Relaxed structures: Fd-3m Ge(100) on Pm-3m BaSnO3(110)

3 cells of Ge(100) on 2 of BaSnO3(110), with [011] along [001]; the film is strained by +3.1% and −2.8% in the plane and −0.1% along its normal. The learned potential PET-MAD placed the film on the substrate, for up to three pairs of terminations. DFT then relaxed up to 6 Å on each side of the interface, with the rest of the substrate held and the rest of the film rigid, and the same atoms of each slab alone.

The interface (Ba14Ge48H6O42Sn14), relaxed in r2SCAN+rVV10:
124
Lattice="4.1233 0 0 0 11.6624 0 0 0 57.6" pbc="T T F"
O 2.063 4.471 6.971
O 2.063 10.302 6.971
Ba 0.001 5.684 7.98
Ba 0.001 11.515 7.98
O 0.001 2.621 8.123
O 0.001 8.452 8.123
Sn 2.063 2.974 8.221
Sn 2.063 8.805 8.221
O 2.062 1.304 9.419
O 2.062 7.136 9.419
O 2.058 4.23 9.792
O 2.058 10.061 9.792
O 4.123 0.017 11.051
Ba 4.121 2.889 11.101
Sn 2.061 5.826 11.055
O 4.123 5.848 11.051
Ba 4.121 8.72 11.101
Sn 2.061 11.657 11.055
O 2.062 1.458 12.524
O 2.062 4.373 12.524
O 2.062 7.289 12.524
O 2.062 10.205 12.524
Ba 0 0 13.982
O 0 2.916 13.982
Sn 2.062 2.916 13.982
Ba 0 5.831 13.982
O 0 8.747 13.982
Sn 2.062 8.747 13.982
O 2.062 1.458 15.439
O 2.062 4.373 15.439
O 2.062 7.289 15.439
O 2.062 10.205 15.439
O 0 0 16.897
Sn 2.062 0 16.897
Ba 0 2.916 16.897
O 0 5.831 16.897
Sn 2.062 5.831 16.897
Ba 0 8.747 16.897
O 2.062 1.458 18.355
O 2.062 4.373 18.355
O 2.062 7.289 18.355
O 2.062 10.205 18.355
Ba 0 0 19.813
O 0 2.916 19.813
Sn 2.062 2.916 19.813
Ba 0 5.831 19.813
O 0 8.747 19.813
Sn 2.062 8.747 19.813
O 2.062 1.458 21.27
O 2.062 4.373 21.27
O 2.062 7.289 21.27
O 2.062 10.205 21.27
Sn 2.057 5.801 22.695
O 4.119 5.827 22.699
Ba 4.121 8.733 22.688
O 0.001 0 22.788
Sn 2.063 0.014 22.755
Ba 0.001 2.903 22.765
O 2.063 4.3 24.122
O 2.054 7.239 24.16
O 2.059 10.209 24.214
O 2.067 1.365 24.365
Ba 4.089 5.817 25.486
O 0.008 2.914 25.577
Sn 2.056 8.738 25.601
Ba 0.008 0.026 25.706
O 4.118 8.595 25.689
Sn 2.066 3.01 25.756
O 2.075 4.829 26.822
O 2.07 10.2 27.103
Ge 2.227 1.874 28.356
Ge 1.275 5.39 28.411
Ge 2.182 9.646 28.802
Ge 2.346 7.347 29.649
Ge 2.194 3.713 29.945
Ge 2.21 0.064 29.97
Ge 0.256 7.606 31.144
Ge 0.144 3.713 31.319
Ge 0.145 11.555 31.363
Ge 0.156 5.7 32.721
Ge 0.159 9.513 32.701
Ge 0.141 1.825 32.802
Ge 2.213 1.794 34.121
Ge 2.213 5.681 34.121
Ge 2.213 9.569 34.121
Ge 2.213 3.738 35.581
Ge 2.213 7.625 35.581
Ge 2.213 11.512 35.581
Ge 0.152 3.738 36.948
Ge 0.152 7.625 36.948
Ge 0.152 11.512 36.948
Ge 0.152 1.794 38.407
Ge 0.152 5.681 38.407
Ge 0.152 9.569 38.407
Ge 2.213 1.794 39.775
Ge 2.213 5.681 39.775
Ge 2.213 9.569 39.775
Ge 2.213 3.738 41.234
Ge 2.213 7.625 41.234
Ge 2.213 11.512 41.234
Ge 0.152 3.738 42.602
Ge 0.152 7.625 42.602
Ge 0.152 11.512 42.602
Ge 0.152 1.794 44.061
Ge 0.152 5.681 44.061
Ge 0.152 9.569 44.061
Ge 2.214 1.796 45.428
Ge 2.214 5.683 45.428
Ge 2.214 9.57 45.428
Ge 2.219 3.741 46.895
Ge 2.219 7.628 46.895
Ge 2.219 11.516 46.895
Ge 0.158 3.745 48.255
Ge 0.158 7.632 48.255
Ge 0.158 11.52 48.255
Ge 0.158 1.802 49.675
Ge 0.158 5.689 49.675
Ge 0.158 9.576 49.675
H 1.363 1.806 50.603
H 3.074 1.802 50.6
H 1.363 5.694 50.603
H 3.074 5.69 50.6
H 1.363 9.581 50.603
H 3.074 9.577 50.6

The strained slab of Fd-3m Ge(100) alone (Ge48H6), relaxed in r2SCAN+rVV10:
54
Lattice="4.1233 0 0 0 11.6624 0 0 0 35.84" pbc="T T F"
Ge 1.264 1.694 7.049
Ge 1.266 5.582 7.048
Ge 1.264 9.469 7.049
Ge 2.222 3.638 8.206
Ge 2.222 7.525 8.207
Ge 2.223 11.413 8.206
Ge 0.111 3.637 9.645
Ge 0.111 7.524 9.645
Ge 0.111 11.412 9.645
Ge 0.13 1.693 11.117
Ge 0.13 5.58 11.116
Ge 0.13 9.468 11.117
Ge 2.187 1.691 12.496
Ge 2.187 5.579 12.496
Ge 2.187 9.466 12.496
Ge 2.187 3.635 13.955
Ge 2.187 7.523 13.955
Ge 2.187 11.41 13.955
Ge 0.126 3.635 15.323
Ge 0.126 7.522 15.323
Ge 0.126 11.41 15.323
Ge 0.126 1.691 16.782
Ge 0.126 5.579 16.782
Ge 0.126 9.466 16.782
Ge 2.187 1.691 18.149
Ge 2.187 5.579 18.149
Ge 2.187 9.466 18.149
Ge 2.187 3.635 19.609
Ge 2.187 7.523 19.609
Ge 2.187 11.41 19.609
Ge 0.126 3.635 20.976
Ge 0.126 7.522 20.976
Ge 0.126 11.41 20.976
Ge 0.126 1.691 22.436
Ge 0.126 5.579 22.436
Ge 0.126 9.466 22.436
Ge 2.188 1.693 23.803
Ge 2.188 5.58 23.803
Ge 2.188 9.468 23.803
Ge 2.193 3.638 25.27
Ge 2.193 7.526 25.27
Ge 2.193 11.413 25.27
Ge 0.132 3.642 26.63
Ge 0.132 7.53 26.63
Ge 0.132 11.417 26.63
Ge 0.132 1.699 28.05
Ge 0.132 5.587 28.05
Ge 0.132 9.474 28.05
H 1.337 1.704 28.978
H 3.048 1.7 28.974
H 1.337 5.591 28.978
H 3.048 5.587 28.974
H 1.337 9.479 28.978
H 3.048 9.475 28.974
